Relaxed structures from a DFT study of the reaction Cu(acac)2* → Cu(CH3C(O)CHC(CH2)O)(acac)* + H* on Al-terminated θ-CuAl2(001) precovered with 2.7 C2H5 per nm²

They can include metastable forms and reference structures, such as a clean host or a free molecule. Learned potentials proposed many of the starting structures, and made any amorphous part.

A slab (Al80C10Cu30H25), relaxed in rev-vdW-DF2 with the first 60 atoms held:
145
Lattice="13.5152 0 0 0 13.5152 0 0 0 25" pbc="T T F"
Al 2.275 0.068 6
Al 5.474 0.428 6
Al 13.447 2.275 6
Al 3.131 2.635 6
Al 7.681 2.771 6
Al 10.88 3.131 6
Al 5.338 4.978 6
Al 8.537 5.338 6
Al 13.087 5.474 6
Al 2.771 5.834 6
Al 10.744 7.681 6
Al 0.428 8.041 6
Al 4.978 8.177 6
Al 8.177 8.537 6
Al 2.635 10.384 6
Al 5.834 10.744 6
Al 10.384 10.88 6
Al 0.068 11.24 6
Al 8.041 13.087 6
Al 11.24 13.447 6
Cu 0 0 7.218
Cu 9.461 1.352 7.218
Cu 5.406 2.703 7.218
Cu 1.352 4.055 7.218
Cu 10.812 5.406 7.218
Cu 6.758 6.758 7.218
Cu 2.703 8.109 7.218
Cu 12.164 9.461 7.218
Cu 8.109 10.812 7.218
Cu 4.055 12.164 7.218
Al 3.987 0.924 8.435
Al 7.186 1.284 8.435
Al 11.736 1.419 8.435
Al 1.419 1.779 8.435
Al 9.393 3.627 8.435
Al 12.591 3.987 8.435
Al 3.627 4.122 8.435
Al 6.826 4.482 8.435
Al 1.284 6.33 8.435
Al 4.482 6.69 8.435
Al 9.033 6.826 8.435
Al 12.232 7.186 8.435
Al 6.69 9.033 8.435
Al 9.889 9.393 8.435
Al 0.924 9.529 8.435
Al 4.122 9.889 8.435
Al 12.096 11.736 8.435
Al 1.779 12.096 8.435
Al 6.33 12.232 8.435
Al 9.529 12.591 8.435
Cu 0 0 9.653
Cu 9.461 1.352 9.653
Cu 5.406 2.703 9.653
Cu 1.352 4.055 9.653
Cu 10.812 5.406 9.653
Cu 6.758 6.758 9.653
Cu 2.703 8.109 9.653
Cu 12.164 9.461 9.653
Cu 8.109 10.812 9.653
Cu 4.055 12.164 9.653
Al 7.708 2.8 10.749
Al 2.297 0.102 10.79
Al 13.418 2.278 10.823
Al 3.136 2.613 10.784
Al 5.335 4.961 10.849
Al 8.545 5.314 10.772
Al 13.075 5.488 10.784
Al 2.766 5.824 10.845
Al 0.399 8.009 10.762
Al 4.983 8.173 10.819
Al 8.241 8.518 10.783
Al 2.588 10.396 10.796
Al 5.832 10.708 10.788
Al 0.019 11.244 10.845
Al 8.054 13.101 10.82
Al 5.461 0.444 10.866
Al 10.835 3.147 10.904
Al 10.809 7.655 10.907
Al 10.406 10.923 10.861
Al 11.231 13.409 10.854
Cu 9.493 1.351 12.142
Cu 5.389 2.698 12.128
Cu 1.349 4.064 12.112
Cu 6.738 6.723 12.117
Cu 2.713 8.079 12.121
Cu 8.141 10.85 12.131
Cu 4.066 12.186 12.128
Cu 0.005 13.488 12.14
Cu 10.803 5.398 12.163
Cu 12.149 9.456 12.162
Al 7.188 1.352 13.038
Al 11.81 1.484 13.048
Al 1.637 1.733 13.006
Al 7.106 4.379 12.983
Al 0.999 6.42 12.99
Al 9.826 9.312 13.04
Al 0.969 9.487 13.042
Al 1.834 12.036 13.046
Al 6.328 12.305 13.006
Al 12.619 3.985 13.088
Al 3.609 4.086 13.115
Al 4.449 6.578 13.083
Al 8.985 6.809 13.077
Al 6.706 9.015 13.079
Al 4.203 9.855 13.063
Al 4.189 0.869 13.514
Al 12.641 11.537 13.489
Al 9.014 12.807 13.481
Al 9.661 3.527 13.555
Al 11.93 7.261 13.557
C 4.478 0.769 15.508
C 12.445 11.56 15.483
C 9.168 12.793 15.482
C 9.872 3.363 15.557
C 11.813 7.248 15.568
H 5.428 0.258 15.742
H 8.568 0.151 15.797
H 12.369 0.212 15.847
H 10.415 2.425 15.77
H 5.241 2.796 15.849
H 13.048 10.695 15.815
H 11.408 11.324 15.765
H 10.201 13.021 15.786
H 3.673 0.115 15.893
H 10.532 4.182 15.895
H 12.306 6.298 15.852
H 9.755 6.59 15.945
H 12.497 8.049 15.907
H 9.219 10.631 15.859
H 7.597 11.331 15.92
H 0.478 13.039 15.947
H 7.878 2.57 16.015
H 3.476 2.66 15.983
H 9.984 8.34 16.082
C 4.426 2.137 16.194
H 7.996 4.329 16.162
C 8.654 11.527 16.169
C 12.933 12.836 16.174
C 8.549 3.389 16.329
C 10.465 7.368 16.279
H 4.512 2.061 17.291
H 8.727 11.592 17.268
H 12.836 12.777 17.271
H 8.699 3.285 17.417
H 10.562 7.264 17.373
